Relaxed crystal structures

CoSn2 (I4/mcm), relaxed in PBEsol:
{"group": "I4/mcm", "cell": {"a": 6.274, "c": 5.406}, "sites": [["Co", "4a", 0, 0, 0.25], ["Sn", "8h", 0.1663, 0.6663, 0]]}
